Relaxed crystal structures

Na2Sb2(C2O4)F6 (C2/c), relaxed in r2SCAN+rVV10:
{"group": "C2/c", "cell": {"a": 17.061, "b": 6.29, "c": 8.069, "beta": 98.7}, "sites": [["Na", "8f", 0.2091, 0.1105, 0.3193], ["Sb", "8f", 0.104, 0.3837, 0.8848], ["C", "8f", 0.0322, 0.0731, 0.4706], ["O", "8f", 0.0299, 0.2661, 0.5061], ["O", "8f", 0.0821, 0.0133, 0.8914], ["F", "8f", 0.1326, 0.3108, 0.1221], ["F", "8f", 0.1923, 0.406, 0.4562], ["F", "8f", 0.1963, 0.2377, 0.8097]]}

Sb3C16F9 (P3), relaxed in r2SCAN+rVV10:
{"group": "P3", "cell": {"a": 4.917, "c": 17.869}, "sites": [["C", "1a", 0, 0, -0.0003], ["C", "3d", 0.5001, 0, -0.0001], ["C", "1c", "2/3", "1/3", 0], ["C", "3d", 0.1668, 0.3334, -0.0002], ["C", "1a", 0, 0, 0.815], ["C", "3d", 0.4999, -0.0001, 0.8153], ["C", "1b", "1/3", "2/3", 0.8149], ["C", "3d", 0.8334, 0.6668, 0.8151], ["Sb", "1a", 0, 0, 0.2184], ["Sb", "1b", "1/3", "2/3", 0.428], ["Sb", "1c", "2/3", "1/3", 0.6376], ["F", "3d", 0.3247, 0.0017, 0.1602], ["F", "3d", 0.0064, 0.6601, 0.3698], ["F", "3d", -0.0127, 0.3274, 0.5794]]}

SbF3 (R3m), relaxed in r2SCAN+rVV10:
{"group": "R3m", "cell": {"a": 7.028, "c": 4.438}, "sites": [["Sb", "3a", 0, 0, 0], ["F", "9b", 0.1251, 0.8749, 0.7229]]}

C20Sb3O2F5 (P1), relaxed in r2SCAN+rVV10:
{"group": "P1", "cell": {"a": 4.241, "b": 6.496, "c": 15.501, "alpha": 79.46, "beta": 84.45, "gamma": 70.92}, "sites": [["C", "1a", 0, 0, 0], ["C", "1a", 0.8, 0.4005, -0.0001], ["C", "1a", 0.6003, 0.7999, 0.0003], ["C", "1a", 0.4, 0.2005, -0.0002], ["C", "1a", 0.2001, 0.6002, 0.0003], ["C", "1a", 0.3339, 0, 0.0001], ["C", "1a", 0.1335, 0.4005, -0.0001], ["C", "1a", 0.9335, 0.7999, 0.0003], ["C", "1a", 0.7335, 0.2005, -0.0002], ["C", "1a", 0.5334, 0.6002, 0.0003], ["C", "1a", 0.0338, 0.0905, 0.7801], ["C", "1a", 0.8342, 0.4905, 0.7795], ["C", "1a", 0.6339, 0.8906, 0.7799], ["C", "1a", 0.4339, 0.2904, 0.78], ["C", "1a", 0.2341, 0.6907, 0.7795], ["C", "1a", 0.7005, 0.0905, 0.7801], ["C", "1a", 0.5005, 0.4905, 0.7795], ["C", "1a", 0.3004, 0.8906, 0.7799], ["C", "1a", 0.1006, 0.2904, 0.78], ["C", "1a", 0.9004, 0.6907, 0.7795], ["Sb", "1a", 0.0446, 0.0734, 0.2142], ["Sb", "1a", 0.7093, 0.6795, 0.3037], ["Sb", "1a", 0.4794, 0.1161, 0.4822], ["O", "1a", 0.2019, 0.7603, 0.2718], ["O", "1a", 0.594, 0.9939, 0.2439], ["F", "1a", 0.9616, 0.1762, 0.3286], ["F", "1a", 0.8245, 0.5535, 0.1965], ["F", "1a", 0.326, 0.4193, 0.4313], ["F", "1a", 0.9295, 0.1556, 0.5008], ["F", "1a", 0.3866, 0.1786, 0.598]]}

C20Sb3O2F5 (P1), relaxed in r2SCAN+rVV10:
{"group": "P1", "cell": {"a": 4.245, "b": 6.494, "c": 15.889, "alpha": 75.68, "beta": 79.41, "gamma": 70.95}, "sites": [["C", "1a", 0, 0, 0], ["C", "1a", 0.8, 0.4005, -0.0001], ["C", "1a", 0.6003, 0.7999, 0.0002], ["C", "1a", 0.4, 0.2005, -0.0002], ["C", "1a", 0.2001, 0.6002, 0.0002], ["C", "1a", 0.3338, 0, 0], ["C", "1a", 0.1335, 0.4005, -0.0001], ["C", "1a", 0.9334, 0.7999, 0.0003], ["C", "1a", 0.7335, 0.2005, -0.0002], ["C", "1a", 0.5333, 0.6002, 0.0002], ["C", "1a", 0.0947, 0.1112, 0.781], ["C", "1a", 0.8948, 0.5117, 0.7806], ["C", "1a", 0.6945, 0.9112, 0.7812], ["C", "1a", 0.495, 0.3114, 0.7806], ["C", "1a", 0.2946, 0.7114, 0.781], ["C", "1a", 0.7613, 0.1112, 0.781], ["C", "1a", 0.5613, 0.5117, 0.7806], ["C", "1a", 0.3613, 0.9112, 0.7812], ["C", "1a", 0.1614, 0.3115, 0.7806], ["C", "1a", 0.9612, 0.7114, 0.781], ["Sb", "1a", 0.9841, 0.0511, 0.2128], ["Sb", "1a", 0.6211, 0.649, 0.3022], ["Sb", "1a", 0.1126, 0.1167, 0.4783], ["O", "1a", 0.1278, 0.7335, 0.2724], ["O", "1a", 0.5304, 0.9689, 0.244], ["F", "1a", 0.8747, 0.155, 0.3241], ["F", "1a", 0.7658, 0.5434, 0.1931], ["F", "1a", 0.3013, 0.8285, 0.4497], ["F", "1a", 0.6566, 0.0637, 0.4966], ["F", "1a", 0.1102, 0.9994, 0.5997]]}

C20Sb3O2F5 (P1), relaxed in r2SCAN:
{"group": "P1", "cell": {"a": 4.249, "b": 6.499, "c": 16.499, "alpha": 78.21, "beta": 81.65, "gamma": 70.93}, "sites": [["C", "1a", 0, 0, 0], ["C", "1a", 0.8, 0.4004, -0.0002], ["C", "1a", 0.6003, 0.8, 0], ["C", "1a", 0.4, 0.2004, -0.0001], ["C", "1a", 0.2001, 0.6003, -0.0001], ["C", "1a", 0.3337, 0, 0], ["C", "1a", 0.1334, 0.4004, -0.0001], ["C", "1a", 0.9335, 0.8, 0], ["C", "1a", 0.7335, 0.2003, -0.0001], ["C", "1a", 0.5334, 0.6003, 0], ["C", "1a", 0.0786, 0.0956, 0.7816], ["C", "1a", 0.8786, 0.4958, 0.7815], ["C", "1a", 0.6785, 0.8956, 0.7817], ["C", "1a", 0.4787, 0.2957, 0.7815], ["C", "1a", 0.2785, 0.6957, 0.7817], ["C", "1a", 0.7452, 0.0956, 0.7816], ["C", "1a", 0.5451, 0.4959, 0.7815], ["C", "1a", 0.3452, 0.8956, 0.7817], ["C", "1a", 0.1452, 0.2957, 0.7815], ["C", "1a", 0.9452, 0.6958, 0.7817], ["Sb", "1a", 1.0007, 0.0649, 0.2145], ["Sb", "1a", 0.6484, 0.6703, 0.2986], ["Sb", "1a", 0.0638, 0.1024, 0.4827], ["O", "1a", 0.1557, 0.7519, 0.2691], ["O", "1a", 0.5533, 0.9852, 0.2438], ["F", "1a", 0.9045, 0.1753, 0.3211], ["F", "1a", 0.784, 0.5541, 0.1952], ["F", "1a", 0.2474, 0.8251, 0.445], ["F", "1a", 0.6106, 0.0483, 0.491], ["F", "1a", 0.0814, 0.9664, 0.5958]]}

C20Sb3O2F5 (P-1), relaxed in r2SCAN+rVV10:
{"group": "P-1", "cell": {"a": 4.244, "b": 6.496, "c": 27.184, "alpha": 88.73, "beta": 92.48, "gamma": 70.97}, "sites": [["C", "2i", 0.0239, 0.9887, 0.0616], ["C", "2i", 0.8239, 0.3887, 0.0616], ["C", "2i", 0.6239, 0.7887, 0.0617], ["C", "2i", 0.4239, 0.1887, 0.0616], ["C", "2i", 0.2239, 0.5887, 0.0617], ["C", "2i", 0.6905, 0.9888, 0.0617], ["C", "2i", 0.4905, 0.3888, 0.0616], ["C", "2i", 0.2905, 0.7888, 0.0617], ["C", "2i", 0.0905, 0.1888, 0.0616], ["C", "2i", 0.8905, 0.5888, 0.0617], ["C", "2i", 0.0646, 0.9684, 0.1851], ["C", "2i", 0.8646, 0.3688, 0.1852], ["C", "2i", 0.6649, 0.7684, 0.1854], ["C", "2i", 0.4645, 0.1688, 0.185], ["C", "2i", 0.2648, 0.5687, 0.1854], ["C", "2i", 0.3983, 0.9684, 0.1851], ["C", "2i", 0.198, 0.3688, 0.1852], ["C", "2i", -0.0019, 0.7684, 0.1854], ["C", "2i", 0.798, 0.1687, 0.185], ["C", "2i", 0.598, 0.5686, 0.1854], ["Sb", "2i", 0.1839, 0.1106, 0.3072], ["Sb", "2i", 0.8775, 0.7523, 0.3595], ["Sb", "2i", 0.5726, 0.3248, 0.4455], ["O", "2i", 0.3612, 0.8237, 0.3427], ["O", "2i", 0.7456, 0.0462, 0.3251], ["F", "2i", 0.1398, 0.2685, 0.368], ["F", "2i", 0.947, 0.6065, 0.2967], ["F", "2i", 0.7345, 0.0135, 0.4397], ["F", "2i", 0.1285, 0.3037, 0.4631], ["F", "2i", 0.6448, 0.2967, 0.5166]]}

C20Sb3O2F5 (P1), relaxed in r2SCAN+rVV10:
{"group": "P1", "cell": {"a": 4.246, "b": 6.495, "c": 27.357, "alpha": 90.65, "beta": 89.92, "gamma": 70.96}, "sites": [["C", "1a", 0, 0, 0], ["C", "1a", 0.8, 0.4004, 0], ["C", "1a", 0.6003, 0.8001, 0.0002], ["C", "1a", 0.3999, 0.2004, -0.0001], ["C", "1a", 0.2001, 0.6003, 0.0002], ["C", "1a", 0.3338, 0, 0], ["C", "1a", 0.1334, 0.4004, 0], ["C", "1a", 0.9335, 0.8, 0.0002], ["C", "1a", 0.7335, 0.2004, -0.0001], ["C", "1a", 0.5334, 0.6003, 0.0002], ["C", "1a", 0.3458, -0.0204, 0.6329], ["C", "1a", 0.1456, 0.3793, 0.6331], ["C", "1a", 0.9456, 0.7798, 0.6331], ["C", "1a", 0.7459, 0.1794, 0.6329], ["C", "1a", 0.5456, 0.5797, 0.6332], ["C", "1a", 0.679, -0.0204, 0.6329], ["C", "1a", 0.4794, 0.3793, 0.6331], ["C", "1a", 0.2791, 0.7797, 0.6331], ["C", "1a", 0.0791, 0.1793, 0.6329], ["C", "1a", 0.8791, 0.5797, 0.6332], ["C", "1a", 0.3393, -0.0129, 0.7554], ["C", "1a", 0.1393, 0.3871, 0.7554], ["C", "1a", 0.9393, 0.7871, 0.7554], ["C", "1a", 0.7393, 0.1871, 0.7554], ["C", "1a", 0.5393, 0.5871, 0.7554], ["C", "1a", 1.0058, -0.0128, 0.7554], ["C", "1a", 0.8058, 0.3871, 0.7554], ["C", "1a", 0.6058, 0.7872, 0.7554], ["C", "1a", 0.4058, 0.1871, 0.7554], ["C", "1a", 0.2058, 0.5872, 0.7554], ["C", "1a", 0.3389, -0.0076, 0.8776], ["C", "1a", 0.1389, 0.3924, 0.8776], ["C", "1a", 0.9389, 0.7924, 0.8776], ["C", "1a", 0.7389, 0.1924, 0.8776], ["C", "1a", 0.5389, 0.5924, 0.8776], ["C", "1a", 0.6723, -0.0076, 0.8776], ["C", "1a", 0.4723, 0.3924, 0.8776], ["C", "1a", 0.2723, 0.7924, 0.8776], ["C", "1a", 0.0723, 0.1924, 0.8776], ["C", "1a", 0.8723, 0.5924, 0.8776], ["Sb", "1a", 0.072, 0.164, 0.1213], ["Sb", "1a", 0.7487, 0.8049, 0.1693], ["Sb", "1a", 0.2093, 0.3027, 0.2757], ["Sb", "1a", 0.2253, 0.5338, 0.5122], ["Sb", "1a", 0.9031, 0.1778, 0.4615], ["Sb", "1a", 0.5524, 0.755, 0.3714], ["O", "1a", 0.2472, 0.8728, 0.1507], ["O", "1a", 0.6345, 0.0976, 0.1381], ["O", "1a", 0.3926, 0.2485, 0.4779], ["O", "1a", 0.7832, 0.4683, 0.4953], ["F", "1a", 0.0028, 0.3297, 0.1839], ["F", "1a", 0.8487, 0.6441, 0.1073], ["F", "1a", 0.3892, 0.0266, 0.2431], ["F", "1a", 0.7911, 0.2258, 0.2793], ["F", "1a", 0.316, 0.1466, 0.3373], ["F", "1a", 0.1619, 0.6957, 0.4511], ["F", "1a", 0.9937, 0.0237, 0.5236], ["F", "1a", 0.7222, 0.4458, 0.3849], ["F", "1a", 1.1108, 0.7169, 0.3552], ["F", "1a", 0.6305, 0.6752, 0.3037]]}

C20Sb3O2F5 (P1), relaxed in r2SCAN+rVV10:
{"group": "P1", "cell": {"a": 4.245, "b": 12.97, "c": 15.965, "alpha": 77.84, "beta": 75.78, "gamma": 70.88}, "sites": [["C", "1a", 0, 0, 0], ["C", "1a", 0.8026, 0.2005, -0.003], ["C", "1a", 0.6013, 0.3998, -0.0009], ["C", "1a", 0.4019, 0.1005, -0.0026], ["C", "1a", 0.2023, 0.3002, -0.0023], ["C", "1a", 0.3336, 0, -0.0001], ["C", "1a", 0.1358, 0.2005, -0.0031], ["C", "1a", 0.9346, 0.3998, -0.0009], ["C", "1a", 0.7354, 0.1005, -0.0024], ["C", "1a", 0.5353, 0.3001, -0.0022], ["C", "1a", 0.0001, 0.4997, 0.0002], ["C", "1a", 0.7979, 0.6994, 0.003], ["C", "1a", 0.5983, 0.8995, 0.0024], ["C", "1a", 0.399, 0.5996, 0.0017], ["C", "1a", 0.1979, 0.7993, 0.0034], ["C", "1a", 0.334, 0.4997, 0.0002], ["C", "1a", 0.1314, 0.6994, 0.003], ["C", "1a", 0.9319, 0.8994, 0.0024], ["C", "1a", 0.7323, 0.5996, 0.0017], ["C", "1a", 0.5309, 0.7993, 0.0034], ["C", "1a", 0.165, 0.0389, 0.7831], ["C", "1a", 0.9659, 0.2391, 0.7817], ["C", "1a", 0.7673, 0.4393, 0.7801], ["C", "1a", 0.5657, 0.139, 0.7822], ["C", "1a", 0.3664, 0.3391, 0.7812], ["C", "1a", 0.8319, 0.039, 0.7828], ["C", "1a", 0.6325, 0.239, 0.7819], ["C", "1a", 0.4336, 0.4393, 0.7803], ["C", "1a", 0.2321, 0.139, 0.7822], ["C", "1a", 0.0334, 0.3392, 0.7809], ["C", "1a", 0.1674, 0.5394, 0.7799], ["C", "1a", 0.9662, 0.7394, 0.7813], ["C", "1a", 0.7649, 0.939, 0.7829], ["C", "1a", 0.5669, 0.6395, 0.7804], ["C", "1a", 0.3653, 0.8392, 0.7825], ["C", "1a", 0.8338, 0.5395, 0.7799], ["C", "1a", 0.6326, 0.7394, 0.7814], ["C", "1a", 0.4315, 0.9389, 0.7833], ["C", "1a", 0.2334, 0.6395, 0.7804], ["C", "1a", 0.0321, 0.8392, 0.7823], ["Sb", "1a", 0.445, 0.9842, 0.217], ["Sb", "1a", 0.0448, 0.793, 0.3153], ["O", "1a", 0.9872, 0.9458, 0.2511], ["O", "1a", 0.5701, 0.8334, 0.2824], ["F", "1a", 0.2925, 0.07, 0.3151], ["F", "1a", 0.2387, 0.719, 0.2122], ["Sb", "1a", 0.9581, 0.5054, 0.2144], ["Sb", "1a", 0.5963, 0.2979, 0.2841], ["O", "1a", 0.1224, 0.3435, 0.2483], ["O", "1a", 0.5173, 0.4579, 0.237], ["F", "1a", 0.8301, 0.543, 0.3353], ["F", "1a", 0.7897, 0.2283, 0.1801], ["Sb", "1a", 0.3715, 0.0508, 0.4808], ["F", "1a", 0.5775, 0.9079, 0.4444], ["F", "1a", 0.918, 1.0223, 0.4901], ["F", "1a", 0.3386, 0.9877, 0.5999], ["Sb", "1a", 0.7726, 0.4527, 0.4986], ["F", "1a", -0.0457, 0.3352, 0.4299], ["F", "1a", 0.3047, 0.4282, 0.4919], ["F", "1a", 0.7914, 0.344, 0.5992]]}
